Relaxed point defects in CaTiO3 (Pm-3m)

Each is one defect in a periodic cell, named by the atoms that it adds and removes. Nearby atoms may have rearranged, and its site needn't be the most stable one. Unless it was free, the lattice is the bulk crystal's, which may come from another functional.

One interstitial Cl atom (Ca16ClO48Ti16, charge +1), loosely relaxed in r2SCAN:
81
Lattice="7.7044 7.7044 0 7.7044 0 -7.7044 0 7.7044 -7.7044" pbc="T T T"
Ti 13.483 13.442 -13.549
O 7.703 6.013 -13.27
Ti 9.826 9.65 -13.315
O 9.927 7.79 -13.185
O 11.633 10.026 -13.237
O 7.698 9.439 -12.949
Ca 7.713 7.55 -11.564
O 13.238 13.27 -11.57
O 9.604 10.128 -11.51
O 9.935 13.185 -11.548
Ca 11.649 11.443 -11.359
Ca 11.529 15.193 -11.448
O 11.579 9.39 -10.026
O 7.703 5.534 -9.895
O 6.047 7.75 -9.933
O 9.353 7.752 -9.915
O 7.699 13.138 -9.751
Ti 9.714 13.378 -9.666
Ti 5.763 5.742 -9.643
Ti 9.664 5.747 -9.641
Ti 5.763 9.589 -9.625
Ti 9.667 9.586 -9.625
Ti 13.404 9.533 -9.526
O 7.703 9.899 -9.457
O 5.519 3.883 -9.363
O 9.879 3.882 -9.37
O 3.878 6.127 -9.441
O 11.529 6.123 -9.441
O 9.975 11.576 -9.301
O 7.701 2.029 -9.034
Ca 7.704 4.257 -7.859
Ca 7.708 7.848 -7.911
Ca 7.714 11.578 -7.804
O 1.773 6.051 -7.711
O 6.078 6.116 -7.707
O 9.33 6.106 -7.707
O 13.63 6.066 -7.712
O 2.504 9.405 -7.745
O 5.542 9.38 -7.721
O 9.87 9.389 -7.718
O 12.901 9.401 -7.747
Ca 3.862 11.396 -7.559
Ca 11.557 11.397 -7.558
Ca 3.93 7.573 -7.536
Ca 11.485 7.566 -7.536
Cl 7.704 1.805 -6.956
O 6.032 3.878 -6.106
O 9.369 3.876 -6.097
O 3.865 5.6 -6.073
O 11.543 5.593 -6.069
O 6.074 11.587 -6.056
O 7.705 9.307 -6.037
O 9.328 11.588 -6.038
Ti 1.931 5.744 -5.84
Ti 5.797 5.721 -5.792
Ti 9.617 5.724 -5.788
Ti 5.836 9.593 -5.704
Ti 9.585 9.595 -5.695
Ti 5.592 1.939 -5.611
O 5.469 0.086 -5.478
O 3.776 2.32 -5.526
O 5.505 7.73 -5.479
O 9.904 7.727 -5.486
O 7.704 5.955 -5.41
Ca 7.707 3.89 -3.957
Ca 7.711 7.849 -3.967
Ca 7.707 11.694 -4.033
O 2.171 5.572 -3.864
O 5.803 2.426 -3.806
O 5.473 5.482 -3.846
O 6.143 9.928 -3.845
O 9.263 9.922 -3.844
Ca 3.879 7.485 -3.745
Ca 3.769 3.744 -3.649
O 3.831 1.688 -2.32
O 6.056 7.692 -2.235
O 9.347 7.692 -2.223
Ti 5.711 5.666 -1.963
Ti 2.018 1.83 -1.825
O 5.429 3.87 -1.597
Ca 7.707 7.335 -0.555

One interstitial Cl atom (Ca16ClO48Ti16, charge -1), loosely relaxed in r2SCAN:
81
Lattice="7.7044 7.7044 0 7.7044 0 -7.7044 0 7.7044 -7.7044" pbc="T T T"
Ti 13.526 13.404 -13.503
O 7.721 6.074 -13.294
Ti 9.621 9.607 -13.338
O 11.604 9.98 -13.29
O 9.889 7.765 -13.158
O 13.804 11.566 -13.154
O 7.733 9.564 -12.49
Ca 3.898 7.688 -11.584
Ca 11.682 7.903 -11.55
Ca 7.891 11.655 -11.593
O 9.893 13.195 -11.577
O 13.25 13.708 -11.559
Ca 7.641 7.621 -11.455
O 5.597 9.206 -11.534
O 9.786 10.135 -11.49
Ca 11.712 11.54 -11.508
O 9.89 7.688 -10.005
O 6.073 3.841 -9.852
O 2.267 7.699 -9.916
O 7.688 6.002 -9.758
O 11.624 9.824 -9.849
Ti 9.686 5.74 -9.65
Ti 5.695 9.598 -9.666
Ti 9.646 9.567 -9.668
Ti 5.738 5.733 -9.637
Ti 9.628 13.412 -9.641
O 7.716 9.321 -9.508
Ti 13.505 9.582 -9.535
O 5.47 7.701 -9.366
O 11.558 13.136 -9.408
O 9.32 3.864 -9.347
O 13.238 7.621 -9.337
O 9.34 11.576 -9.317
Ca 7.482 14.905 -7.899
O 2.507 9.394 -7.752
O 9.893 9.409 -7.756
Ca 7.752 4.353 -7.748
O 5.954 5.684 -7.693
O 1.776 6.118 -7.729
O 9.424 6.16 -7.72
Ca 3.773 7.471 -7.688
Ca 7.529 7.687 -7.72
Ca 11.533 7.674 -7.672
O 5.661 9.943 -7.738
O 13.081 9.858 -7.742
Ca 7.62 11.261 -7.72
Ca 3.759 11.386 -7.674
Ca 11.387 11.404 -7.694
O 6.081 13.096 -7.74
Cl 7.801 1.891 -7.134
O 9.4 3.925 -6.083
O 11.601 5.573 -6.07
O 13.356 7.705 -6.096
O 9.332 11.578 -6.108
O 3.816 5.495 -6.034
O 5.46 7.714 -6.033
O 7.717 9.344 -6.03
Ti 1.906 5.717 -5.79
Ti 9.692 5.767 -5.794
Ti 5.773 9.597 -5.752
Ti 9.698 9.614 -5.751
Ti 5.909 1.902 -5.7
Ti 5.757 5.777 -5.747
O 3.851 2.235 -5.642
O 7.691 6.043 -5.564
O 6.027 3.874 -5.524
O 9.918 7.716 -5.508
O 1.775 2.192 -3.901
Ca 3.961 3.847 -3.916
O 2.072 5.408 -3.859
O 5.39 5.994 -3.863
Ca 7.873 7.836 -3.891
O 5.93 9.297 -3.888
Ca 0.123 3.834 -3.75
O 6.086 3.829 -2.329
O 7.715 6.033 -2.252
O 3.846 2.355 -2.128
Ti 5.747 5.669 -1.997
O 7.746 9.243 -2.01
Ti 1.981 1.856 -1.842
O 3.849 5.451 -1.661

Cr in place of one Ti atom (Ca16CrO48Ti15, charge +2), loosely relaxed in r2SCAN:
80
Lattice="7.7044 7.7044 0 7.7044 0 -7.7044 0 7.7044 -7.7044" pbc="T T T"
O 7.875 9.276 -13.71
Cr 9.494 9.756 -13.539
Ti 13.446 13.524 -13.472
O 11.563 9.953 -13.254
O 7.713 6.013 -13.154
O 5.511 7.707 -13.189
O 9.428 9.838 -11.749
Ca 15.355 11.729 -11.734
Ca 7.688 7.88 -11.646
O 6.125 9.865 -11.571
O 9.938 13.187 -11.572
Ca 11.516 7.603 -11.463
O 13.217 13.178 -11.55
Ca 3.881 7.553 -11.398
Ca 11.564 11.462 -11.384
O 11.591 9.4 -9.955
O 6.078 7.681 -9.912
O 9.375 7.697 -9.931
O 7.726 5.441 -9.839
O 7.738 13.151 -9.821
Ti 5.762 5.82 -9.625
Ti 9.593 5.817 -9.641
Ti 5.734 9.65 -9.602
Ti 13.452 9.658 -9.596
Ti 9.601 13.525 -9.636
Ti 9.641 9.647 -9.539
O 3.875 6.083 -9.397
O 11.578 6.086 -9.443
O 9.946 11.514 -9.433
O 5.525 3.825 -9.327
O 7.763 9.832 -9.349
O 5.53 11.526 -9.344
O 7.755 2.112 -9.212
Ca 7.66 4.083 -7.863
Ca 7.65 7.802 -7.872
Ca 7.65 11.756 -7.824
O 6.081 6.032 -7.69
O 9.365 6.042 -7.686
O 5.543 9.31 -7.703
O 9.959 9.341 -7.706
O 13.244 9.31 -7.672
O 6.065 13.741 -7.698
O 9.376 13.716 -7.71
Ca 11.585 7.583 -7.579
Ca 3.896 11.43 -7.598
Ca 11.523 11.499 -7.631
Ca 3.865 7.593 -7.51
O 2.268 9.38 -7.48
O 9.342 3.724 -6.06
O 3.886 5.538 -6.078
O 11.561 5.552 -6.104
O 6.075 11.534 -6.05
O 9.317 11.534 -6.088
O 6.168 3.805 -6.046
O 7.735 9.252 -5.993
Ti 5.752 5.803 -5.764
Ti 9.527 9.719 -5.824
Ti 5.637 1.997 -5.743
Ti 1.895 5.872 -5.744
Ti 9.632 5.959 -5.732
Ti 5.717 9.682 -5.744
O 3.855 2.33 -5.541
O 2.24 7.684 -5.523
O 5.517 7.678 -5.472
O 9.985 7.736 -5.47
O 7.756 5.98 -5.439
Ca 7.65 4.005 -3.959
Ca 7.657 7.884 -3.956
O 1.608 2.241 -3.835
O 2.203 5.468 -3.847
O 5.556 5.45 -3.845
O 6.116 9.887 -3.835
Ca 3.849 3.81 -3.649
O 3.86 1.715 -2.234
O 6.094 7.685 -2.19
O 9.371 7.714 -2.171
Ti 1.873 1.995 -2.018
Ti 5.759 5.828 -1.934
O 2.233 3.819 -1.594
Ca 7.677 7.766 -0.191
